Relaxed point defects in HfB2Ni (Cmcm)

Each is one defect in a periodic cell, named by the atoms that it adds and removes. Nearby atoms may have rearranged, and its site needn't be the most stable one. Unless it was free, the lattice is the bulk crystal's, which may come from another functional.

One interstitial H atom (B28HHf14Ni14), relaxed in r2SCAN with the lattice free:
57
Lattice="-6.8877 0.0017 3.2675 5.1659 -7.1599 3.2639 5.1658 7.1632 3.2714" pbc="T T T"
B 3.445 -4.87 2.447
Ni 1.721 -3.558 2.446
Hf 0.002 -1.354 2.446
Hf 3.444 -1.356 2.447
B 1.71 2.283 2.449
Ni 3.444 3.489 2.412
B -1.721 0.486 2.456
B 1.718 0.474 2.45
H 3.444 4.994 2.814
Hf 1.72 -5.778 4.078
Hf 5.167 -5.777 4.079
Ni 0 -3.577 4.08
Ni 3.446 -3.579 4.079
B -1.722 -2.266 4.083
B 1.721 -2.268 4.077
B 5.163 -2.268 4.077
B -5.163 -0.452 4.084
B -1.719 -0.452 4.084
B 1.72 -0.453 4.083
B 5.162 -0.451 4.077
Hf -3.444 1.373 4.077
Hf 0 1.382 4.086
Hf 3.442 1.375 4.091
Ni -1.717 3.589 4.079
Ni 1.724 3.579 4.085
Ni 5.162 3.578 4.083
B 0.004 4.892 4.084
B 3.445 6.74 4.119
B 3.445 4.922 4.16
B 0.006 -6.677 5.714
B 0 -4.865 5.711
B 3.445 -4.863 5.715
Ni -1.722 -3.558 5.713
Ni 1.722 -3.563 5.703
Ni 5.17 -3.557 5.713
Hf -0.003 -1.355 5.713
Hf 3.444 -1.355 5.713
Hf 6.855 -1.334 5.711
B -1.719 0.477 5.716
B 1.722 0.476 5.717
B 5.161 0.484 5.716
B 8.611 0.479 5.722
B -1.709 2.285 5.717
B 1.723 2.292 5.72
B 5.164 2.296 5.716
Ni -0.001 3.605 5.72
Ni 3.442 3.589 5.735
Hf -1.689 5.827 5.714
Hf 1.723 5.809 5.718
Ni -0.001 -3.571 7.342
B 1.723 -2.272 7.3
B 1.721 -0.457 7.35
B 5.166 -0.447 7.346
Hf 0.004 1.383 7.353
Hf 3.444 1.381 7.352
Ni 1.72 3.584 7.355
B 0 4.893 7.355
